Relaxed structures from a DFT study of the reaction OH* → H* + O* on Ir(111) precovered with 9.7 O per nm²

They can include metastable forms and reference structures, such as a clean host or a free molecule. Learned potentials proposed many of the starting structures, and made any amorphous part.

A slab (Ir96O10), relaxed in rev-vdW-DF2 with the first 64 atoms held:
106
Lattice="10.9144 0 0 -5.4572 9.4522 0 0 0 27.5" pbc="T T F"
Ir 1.364 0.788 6
Ir 4.093 0.788 6
Ir 6.822 0.788 6
Ir 9.55 0.788 6
Ir 0 3.151 6
Ir 2.729 3.151 6
Ir 5.457 3.151 6
Ir 8.186 3.151 6
Ir -1.364 5.514 6
Ir 1.364 5.514 6
Ir 4.093 5.514 6
Ir 6.822 5.514 6
Ir -2.729 7.877 6
Ir 0 7.877 6
Ir 2.729 7.877 6
Ir 5.457 7.877 6
Ir 0 0 8.228
Ir 2.729 0 8.228
Ir 5.457 0 8.228
Ir 8.186 0 8.228
Ir -1.364 2.363 8.228
Ir 1.364 2.363 8.228
Ir 4.093 2.363 8.228
Ir 6.822 2.363 8.228
Ir -2.729 4.726 8.228
Ir 0 4.726 8.228
Ir 2.729 4.726 8.228
Ir 5.457 4.726 8.228
Ir -4.093 7.089 8.228
Ir -1.364 7.089 8.228
Ir 1.364 7.089 8.228
Ir 4.093 7.089 8.228
Ir 0 1.575 10.456
Ir 2.729 1.575 10.456
Ir 5.457 1.575 10.456
Ir 8.186 1.575 10.456
Ir -1.364 3.938 10.456
Ir 1.364 3.938 10.456
Ir 4.093 3.938 10.456
Ir 6.822 3.938 10.456
Ir -2.729 6.301 10.456
Ir 0 6.301 10.456
Ir 2.729 6.301 10.456
Ir 5.457 6.301 10.456
Ir -4.093 8.665 10.456
Ir -1.364 8.665 10.456
Ir 1.364 8.665 10.456
Ir 4.093 8.665 10.456
Ir 1.364 0.788 12.684
Ir 4.093 0.788 12.684
Ir 6.822 0.788 12.684
Ir 9.55 0.788 12.684
Ir 0 3.151 12.684
Ir 2.729 3.151 12.684
Ir 5.457 3.151 12.684
Ir 8.186 3.151 12.684
Ir -1.364 5.514 12.684
Ir 1.364 5.514 12.684
Ir 4.093 5.514 12.684
Ir 6.822 5.514 12.684
Ir -2.729 7.877 12.684
Ir 0 7.877 12.684
Ir 2.729 7.877 12.684
Ir 5.457 7.877 12.684
Ir 5.441 0.01 14.926
Ir 1.351 2.371 14.897
Ir 4.115 2.371 14.907
Ir 6.833 2.352 14.882
Ir 9.542 2.37 14.91
Ir -0.011 4.729 14.91
Ir 2.748 4.711 14.886
Ir 5.473 4.737 14.911
Ir 8.17 4.735 14.919
Ir -1.349 7.085 14.882
Ir 1.372 7.082 14.926
Ir 4.072 7.101 14.908
Ir 6.82 7.07 14.911
Ir -5.435 9.444 14.886
Ir -2.725 9.429 14.909
Ir 2.739 9.449 14.927
Ir 0.09 1.616 17.124
Ir 2.692 1.596 17.059
Ir 1.377 3.845 17.121
Ir 1.424 8.629 17.149
Ir 5.384 1.571 17.177
Ir 8.2 1.601 17.201
Ir -1.324 3.915 17.161
Ir 4.057 3.881 17.158
Ir 6.794 3.994 17.181
Ir -2.79 6.297 17.182
Ir -0.016 6.275 17.203
Ir 2.736 6.314 17.154
Ir 5.503 6.277 17.156
Ir 4.084 8.648 17.156
Ir -4.066 8.725 17.158
Ir -1.397 8.731 17.178
O 6.792 0.752 18.412
O 9.691 0.822 18.42
O 8.196 3.188 18.44
O 1.404 5.376 18.424
O -1.392 5.485 18.441
O 4.085 5.495 18.419
O 0.015 7.92 18.413
O 5.469 7.892 18.423
O 5.407 3.14 18.475
O -2.746 7.926 18.473
